Relaxed point defects in ScZr4Sn5Ni3Co2 (C2)

Each is one defect in a periodic cell, named by the atoms that it adds and removes. Nearby atoms may have rearranged, and its site needn't be the most stable one. Unless it was free, the lattice is the bulk crystal's, which may come from another functional.

One Sc vacancy (Co12Ni18Sc5Sn30Zr24), relaxed in r2SCAN:
89
Lattice="-6.8688 -9.2169 0.0034 -13.7376 0 0.0068 -13.7319 -18.4339 -13.7356" pbc="T T T"
Co -25.552 -19.887 -13.108
Co -25.376 -26.153 -13.031
Co -18.51 -23.056 -13.035
Sn -30.202 -24.586 -12.363
Sn -23.359 -21.497 -12.394
Sn -16.47 -18.407 -12.353
Zr -23.351 -24.567 -12.346
Zr -16.473 -21.509 -12.328
Zr -23.372 -18.442 -12.327
Ni -14.407 -16.897 -11.677
Ni -28.163 -23.029 -11.631
Ni -21.318 -19.952 -11.646
Zr -26.117 -21.487 -10.989
Sn -19.243 -21.504 -11.028
Sn -26.117 -18.415 -11.006
Zr -19.252 -18.438 -10.968
Sn -19.236 -15.356 -11.025
Zr -12.346 -15.365 -10.984
Ni -24.037 -23.032 -10.321
Ni -17.173 -19.982 -10.3
Ni -24.038 -16.903 -10.289
Sn -28.84 -21.523 -9.564
Zr -21.974 -21.516 -9.645
Zr -15.097 -18.464 -9.632
Sn -21.982 -18.439 -9.57
Zr -21.971 -15.376 -9.617
Sn -15.102 -15.367 -9.589
Ni -26.779 -19.958 -8.955
Ni -19.914 -16.883 -8.958
Ni -13.052 -13.82 -8.973
Zr -17.863 -15.379 -8.282
Zr -11.001 -12.306 -8.282
Zr -24.739 -18.44 -8.246
Sn -17.864 -18.446 -8.222
Sn -24.736 -15.375 -8.205
Sn -17.864 -12.303 -8.227
Co -15.811 -16.923 -7.592
Co -22.69 -13.859 -7.551
Co -15.812 -10.788 -7.558
Sc -20.604 -18.408 -6.861
Sn -13.735 -18.423 -6.864
Sc -13.735 -15.355 -6.864
Sn -20.604 -15.35 -6.861
Sc -20.604 -12.267 -6.861
Sn -13.735 -12.291 -6.864
Co -18.517 -13.859 -6.171
Co -11.657 -10.788 -6.171
Co -25.396 -16.923 -6.13
Sn -16.471 -15.375 -5.517
Sn -9.605 -12.303 -5.502
Sn -16.474 -9.229 -5.503
Zr -9.6 -9.223 -5.479
Zr -23.344 -15.379 -5.44
Zr -16.469 -12.306 -5.447
Ni -14.417 -13.82 -4.756
Ni -21.297 -10.741 -4.763
Ni -14.424 -7.666 -4.767
Sn -19.236 -12.306 -4.154
Sn -12.357 -9.222 -4.155
Zr -12.364 -12.299 -4.08
Zr -19.242 -9.247 -4.094
Zr -12.367 -6.159 -4.108
Sn -5.499 -6.15 -4.143
Ni -17.165 -10.765 -3.425
Ni -10.3 -7.686 -3.436
Ni -3.432 -4.598 -3.407
Zr -15.086 -9.221 -2.758
Zr -21.959 -12.27 -2.73
Sn -15.095 -12.287 -2.698
Sn -8.222 -9.198 -2.719
Sn -15.102 -6.14 -2.7
Zr -8.255 -6.148 -2.749
Ni -13.02 -10.735 -2.079
Ni -6.193 -7.68 -2.055
Ni -13.044 -4.595 -2.091
Sn -17.868 -9.19 -1.372
Zr -10.967 -9.225 -1.398
Sn -11.005 -6.152 -1.359
Zr -17.856 -6.133 -1.375
Zr -10.997 -3.075 -1.401
Sn -4.11 -3.063 -1.335
Co -15.831 -7.719 -0.691
Co -8.959 -4.622 -0.693
Co -1.918 -1.454 -0.621
Sn -13.738 -9.206 0.007
Sc -13.738 -6.153 0.007
Sn -6.869 -6.127 0.003
Sn -13.738 -3.133 0.007
Sc -6.869 -3.039 0.003

One Zr vacancy (Co12Ni18Sc6Sn30Zr23), relaxed in r2SCAN:
89
Lattice="-6.8688 -9.2169 0.0034 -13.7376 0 0.0068 -13.7319 -18.4339 -13.7356" pbc="T T T"
Sc -20.599 -27.597 -13.723
Sc -27.455 -24.562 -13.692
Sn -27.464 -21.477 -13.723
Co -25.406 -26.149 -13.029
Co -18.523 -23.051 -13.032
Co -25.127 -19.778 -12.959
Sn -23.31 -21.562 -12.37
Sn -16.477 -18.434 -12.384
Zr -23.344 -24.603 -12.338
Sn -30.226 -24.517 -12.337
Zr -16.473 -21.469 -12.337
Ni -21.349 -19.915 -11.667
Ni -28.127 -22.985 -11.644
Ni -14.433 -16.879 -11.649
Zr -26.074 -21.479 -10.957
Sn -19.253 -21.499 -11.041
Sn -26.124 -18.404 -10.975
Zr -19.251 -18.41 -10.964
Zr -12.392 -15.359 -11.007
Sn -19.222 -15.346 -11.017
Ni -24.028 -16.921 -10.362
Ni -17.203 -19.97 -10.303
Ni -17.178 -13.826 -10.292
Sn -28.848 -21.513 -9.57
Zr -21.99 -21.512 -9.614
Zr -15.133 -18.45 -9.633
Sn -22.001 -18.433 -9.588
Zr -21.95 -15.369 -9.635
Sn -15.118 -15.369 -9.577
Ni -26.797 -19.962 -8.96
Ni -13.051 -13.807 -8.986
Ni -19.925 -16.877 -8.948
Zr -24.738 -18.462 -8.265
Zr -17.881 -15.374 -8.263
Zr -11.006 -12.307 -8.281
Sn -17.881 -18.448 -8.206
Sn -24.74 -15.376 -8.232
Sn -17.881 -12.309 -8.205
Co -15.831 -16.927 -7.564
Co -22.706 -13.88 -7.578
Co -15.82 -10.775 -7.582
Sn -13.752 -18.431 -6.886
Sc -13.735 -15.347 -6.872
Sc -20.622 -12.282 -6.866
Sn -13.741 -12.284 -6.867
Sn -20.62 -15.36 -6.837
Sc -13.756 -9.2 -6.848
Co -25.389 -16.926 -6.197
Co -11.658 -10.795 -6.16
Co -18.538 -13.864 -6.147
Zr -23.357 -15.395 -5.456
Sn -16.485 -15.375 -5.507
Zr -16.48 -12.303 -5.471
Sn -9.615 -12.324 -5.508
Sn -16.484 -9.234 -5.504
Zr -9.606 -9.238 -5.452
Ni -14.428 -13.816 -4.777
Ni -21.31 -10.753 -4.774
Ni -14.447 -7.675 -4.715
Zr -19.265 -9.227 -4.165
Sn -5.505 -6.158 -4.166
Sn -19.248 -12.307 -4.143
Zr -12.367 -12.315 -4.093
Sn -12.375 -9.231 -4.148
Zr -12.379 -6.169 -4.073
Ni -17.18 -10.771 -3.444
Ni -10.307 -7.691 -3.428
Ni -17.167 -4.645 -3.398
Zr -8.247 -6.155 -2.762
Zr -21.978 -12.292 -2.736
Sn -15.112 -12.308 -2.724
Zr -15.117 -9.261 -2.736
Sn -8.227 -9.225 -2.709
Sn -15.118 -6.162 -2.669
Ni -13.049 -10.746 -2.094
Ni -6.192 -7.658 -2.105
Ni -13.058 -4.595 -2.046
Sn -17.924 -9.224 -1.456
Zr -10.971 -9.233 -1.403
Zr -17.902 -6.156 -1.371
Zr -10.981 -3.077 -1.396
Sn -4.118 -3.078 -1.35
Sn -10.998 -6.156 -1.345
Co -8.97 -4.625 -0.701
Co -2.043 -1.557 -0.694
Co -15.91 -7.89 -0.446
Sn -6.885 -6.12 -0.01
Sc -6.878 -3.059 -0.035
Sn -6.818 -0.013 -0.002

One Co vacancy (Co11Ni18Sc6Sn30Zr24, net moment 2 μB), relaxed in r2SCAN:
89
Lattice="-6.8688 -9.2169 0.0034 -13.7376 0 0.0068 -13.7319 -18.4339 -13.7356" pbc="T T T"
Sn -27.471 -21.49 -13.719
Sc -20.591 -21.476 -13.725
Co -25.39 -26.14 -13.024
Co -18.52 -23.066 -13.034
Co -25.388 -19.99 -13.027
Sn -30.199 -24.585 -12.354
Sn -23.342 -21.509 -12.378
Sn -16.475 -18.441 -12.376
Zr -23.344 -24.586 -12.311
Zr -16.479 -21.515 -12.337
Zr -23.34 -18.438 -12.32
Ni -28.167 -23.032 -11.619
Ni -21.291 -19.946 -11.632
Ni -14.423 -16.877 -11.639
Zr -26.1 -21.514 -10.96
Sn -19.227 -21.504 -11.006
Sn -26.101 -18.433 -11.015
Zr -19.239 -18.439 -10.963
Sn -19.261 -15.366 -11.015
Zr -12.367 -15.363 -10.98
Ni -17.175 -19.977 -10.287
Ni -24.024 -16.884 -10.289
Ni -17.171 -13.826 -10.296
Sn -28.836 -21.483 -9.605
Zr -21.972 -21.503 -9.623
Sn -21.976 -18.412 -9.568
Zr -15.101 -18.429 -9.621
Sn -15.094 -15.356 -9.569
Zr -22.004 -15.305 -9.543
Ni -19.93 -16.872 -8.955
Ni -13.026 -13.794 -8.955
Ni -26.79 -19.956 -8.941
Zr -24.734 -18.442 -8.261
Zr -17.858 -15.373 -8.282
Zr -10.914 -12.361 -8.256
Sn -17.863 -18.457 -8.218
Sn -24.756 -15.387 -8.222
Sn -17.874 -12.291 -8.209
Co -15.819 -16.916 -7.567
Co -15.817 -10.784 -7.567
Sc -20.606 -18.428 -6.861
Sn -13.731 -18.429 -6.862
Sc -13.736 -15.341 -6.86
Sc -20.677 -12.308 -6.886
Sn -13.718 -12.277 -6.876
Sn -20.561 -15.392 -6.843
Co -25.367 -16.901 -6.162
Co -18.555 -13.852 -6.175
Co -11.631 -10.802 -6.179
Sn -16.479 -15.361 -5.512
Zr -23.323 -15.319 -5.522
Zr -16.466 -12.295 -5.463
Sn -9.622 -12.266 -5.463
Sn -16.476 -9.208 -5.508
Zr -9.599 -9.212 -5.465
Ni -14.424 -13.807 -4.774
Ni -21.289 -10.741 -4.778
Ni -14.439 -7.657 -4.774
Sn -19.24 -12.287 -4.169
Sn -12.367 -9.219 -4.165
Sn -5.481 -6.144 -4.166
Zr -12.38 -12.296 -4.1
Zr -19.239 -9.219 -4.107
Zr -12.371 -6.15 -4.088
Ni -17.172 -10.753 -3.435
Ni -10.303 -7.681 -3.435
Ni -17.163 -4.62 -3.436
Zr -15.102 -9.226 -2.763
Zr -8.229 -6.153 -2.769
Zr -21.961 -12.299 -2.743
Sn -15.108 -12.291 -2.701
Sn -8.235 -9.221 -2.709
Sn -15.116 -6.15 -2.718
Ni -13.047 -10.732 -2.094
Ni -6.178 -7.659 -2.099
Ni -13.046 -4.587 -2.089
Zr -11.003 -9.225 -1.405
Zr -17.871 -6.146 -1.393
Zr -11.006 -3.074 -1.406
Sn -4.126 -3.079 -1.358
Sn -17.866 -9.221 -1.349
Sn -10.992 -6.151 -1.345
Co -15.821 -7.701 -0.694
Co -8.951 -4.632 -0.694
Co -2.083 -1.559 -0.702
Sn -13.74 -9.201 0.007
Sc -6.868 -9.188 0.003
Sc -13.74 -6.114 0.004
Sn -6.871 -6.128 0.003

One Ni vacancy (Co12Ni17Sc6Sn30Zr24, net moment 0.1 μB), relaxed in r2SCAN:
89
Lattice="-6.8688 -9.2169 0.0034 -13.7376 0 0.0068 -13.7319 -18.4339 -13.7356" pbc="T T T"
Sn -20.595 -24.561 -13.721
Sc -27.471 -24.548 -13.726
Co -25.386 -26.137 -13.031
Co -18.527 -23.068 -13
Co -25.383 -19.99 -13.023
Sn -30.222 -24.585 -12.362
Sn -23.337 -21.511 -12.371
Sn -16.471 -18.437 -12.378
Zr -23.337 -24.58 -12.342
Zr -16.462 -21.513 -12.329
Zr -23.337 -18.441 -12.317
Ni -28.16 -23.022 -11.632
Ni -21.298 -19.958 -11.627
Ni -14.407 -16.872 -11.641
Zr -26.101 -21.509 -10.963
Sn -19.226 -21.487 -11.044
Sn -26.101 -18.422 -11.015
Zr -19.235 -18.427 -10.968
Sn -19.224 -15.358 -11.026
Zr -12.39 -15.328 -10.915
Ni -24.027 -23.029 -10.298
Ni -17.169 -19.972 -10.285
Ni -24.044 -16.899 -10.298
Zr -21.919 -21.55 -9.622
Sn -28.849 -21.51 -9.566
Zr -15.1 -18.45 -9.624
Sn -21.971 -18.447 -9.568
Zr -21.955 -15.368 -9.635
Sn -15.138 -15.388 -9.588
Ni -19.914 -16.877 -8.957
Ni -26.782 -19.955 -8.95
Zr -24.733 -18.464 -8.261
Zr -17.875 -15.366 -8.26
Zr -11.04 -12.315 -8.3
Sn -17.864 -18.447 -8.217
Sn -24.681 -15.407 -8.2
Sn -17.851 -12.305 -8.222
Co -15.808 -16.903 -7.579
Co -22.714 -13.845 -7.574
Co -15.799 -10.801 -7.579
Sc -20.604 -18.39 -6.864
Sn -13.737 -18.412 -6.864
Sn -20.608 -15.336 -6.859
Sc -13.728 -15.317 -6.887
Sc -20.604 -12.263 -6.864
Sn -13.752 -12.229 -6.81
Co -25.394 -16.91 -6.171
Co -18.524 -13.849 -6.16
Co -11.657 -10.792 -6.186
Sn -16.471 -15.367 -5.51
Zr -16.487 -12.298 -5.455
Sn -9.611 -12.296 -5.521
Sn -16.477 -9.223 -5.509
Zr -9.609 -9.222 -5.472
Zr -23.339 -15.367 -5.44
Ni -14.421 -13.812 -4.78
Ni -21.299 -10.733 -4.774
Ni -14.427 -7.662 -4.771
Sn -19.24 -12.289 -4.152
Sn -12.365 -9.219 -4.159
Sn -5.5 -6.147 -4.163
Zr -12.359 -12.3 -4.089
Zr -19.235 -9.22 -4.104
Zr -12.368 -6.149 -4.104
Ni -17.172 -10.751 -3.431
Ni -10.3 -7.683 -3.438
Ni -3.433 -4.608 -3.431
Zr -21.972 -12.295 -2.755
Zr -15.103 -9.223 -2.759
Zr -8.231 -6.149 -2.758
Sn -15.105 -12.29 -2.707
Sn -8.234 -9.218 -2.711
Sn -15.103 -6.147 -2.697
Ni -13.044 -10.734 -2.09
Ni -6.176 -7.657 -2.09
Ni -13.047 -4.588 -2.087
Zr -10.998 -9.223 -1.405
Zr -17.872 -6.143 -1.39
Sn -10.997 -6.15 -1.355
Zr -10.996 -3.079 -1.4
Sn -17.865 -9.22 -1.346
Sn -4.126 -3.078 -1.345
Co -15.823 -7.702 -0.688
Co -8.951 -4.631 -0.703
Co -2.08 -1.558 -0.7
Sn -13.738 -9.203 0.007
Sc -6.866 -9.184 0.005
Sn -13.734 -3.053 0.006
Sc -6.872 -3.05 -0.007

One Sn vacancy (Co12Ni18Sc6Sn29Zr24), relaxed in r2SCAN:
89
Lattice="-6.8688 -9.2169 0.0034 -13.7376 0 0.0068 -13.7319 -18.4339 -13.7356" pbc="T T T"
Co -25.382 -26.136 -13.021
Co -18.478 -23.051 -13.009
Co -25.385 -20.006 -13.032
Sn -30.215 -24.618 -12.374
Sn -23.323 -21.518 -12.36
Sn -16.485 -18.448 -12.399
Zr -23.352 -24.578 -12.341
Zr -16.525 -21.565 -12.346
Zr -23.328 -18.447 -12.327
Ni -28.169 -23.033 -11.639
Ni -21.29 -19.952 -11.641
Ni -14.431 -16.899 -11.61
Zr -26.107 -21.517 -10.969
Sn -19.26 -21.508 -11.023
Sn -26.077 -18.435 -11.031
Zr -19.237 -18.44 -10.973
Sn -19.234 -15.365 -11.028
Zr -12.345 -15.351 -10.968
Ni -24.041 -23.049 -10.304
Ni -17.171 -19.973 -10.314
Ni -24.043 -16.891 -10.289
Zr -15.089 -18.42 -9.666
Sn -28.844 -21.5 -9.577
Zr -21.972 -21.504 -9.616
Sn -21.974 -18.433 -9.567
Zr -21.972 -15.364 -9.628
Sn -15.102 -15.338 -9.582
Ni -26.785 -19.944 -8.962
Ni -19.914 -16.875 -8.957
Ni -13.038 -13.811 -8.963
Zr -24.74 -18.438 -8.256
Zr -17.869 -15.369 -8.274
Zr -10.997 -12.291 -8.284
Sn -17.857 -18.439 -8.228
Sn -24.732 -15.366 -8.207
Sn -17.864 -12.293 -8.221
Co -15.811 -16.919 -7.584
Co -22.685 -13.842 -7.564
Co -15.823 -10.773 -7.557
Sc -20.603 -18.402 -6.861
Sn -13.734 -18.419 -6.865
Sn -20.603 -15.342 -6.861
Sc -13.734 -15.336 -6.865
Sc -20.603 -12.253 -6.861
Sn -13.734 -12.274 -6.865
Co -18.521 -13.842 -6.158
Co -11.646 -10.773 -6.172
Co -25.395 -16.919 -6.139
Sn -16.475 -15.366 -5.515
Sn -9.605 -12.293 -5.509
Sn -16.481 -9.222 -5.498
Zr -9.598 -9.221 -5.47
Zr -23.338 -15.369 -5.449
Zr -16.472 -12.291 -5.446
Ni -14.431 -13.811 -4.766
Ni -21.291 -10.727 -4.758
Ni -14.424 -7.658 -4.769
Sn -12.363 -9.216 -4.159
Sn -5.499 -6.121 -4.151
Sn -19.231 -12.283 -4.142
Zr -12.366 -12.287 -4.11
Zr -19.249 -9.203 -4.06
Zr -12.366 -6.147 -4.098
Ni -17.167 -10.756 -3.413
Ni -10.295 -7.674 -3.437
Ni -17.166 -4.615 -3.419
Zr -21.969 -12.3 -2.75
Zr -15.101 -9.223 -2.754
Zr -8.255 -6.134 -2.765
Sn -15.078 -12.291 -2.703
Sn -8.261 -9.218 -2.695
Sn -15.104 -6.148 -2.699
Ni -13.048 -10.735 -2.085
Ni -6.169 -7.682 -2.123
Ni -13.037 -4.599 -2.083
Zr -11.01 -9.23 -1.399
Zr -17.855 -6.145 -1.382
Zr -10.944 -3.132 -1.383
Sn -4.146 -3.084 -1.37
Sn -17.852 -9.232 -1.327
Sn -10.992 -6.184 -1.349
Co -15.825 -7.702 -0.701
Co -8.991 -4.617 -0.72
Co -2.084 -1.573 -0.697
Sn -13.737 -9.204 0.006
Sc -6.869 -9.179 0.003
Sc -13.737 -6.123 0.006
Sn -13.737 -3.056 0.006
Sc -6.869 -3.056 0.003
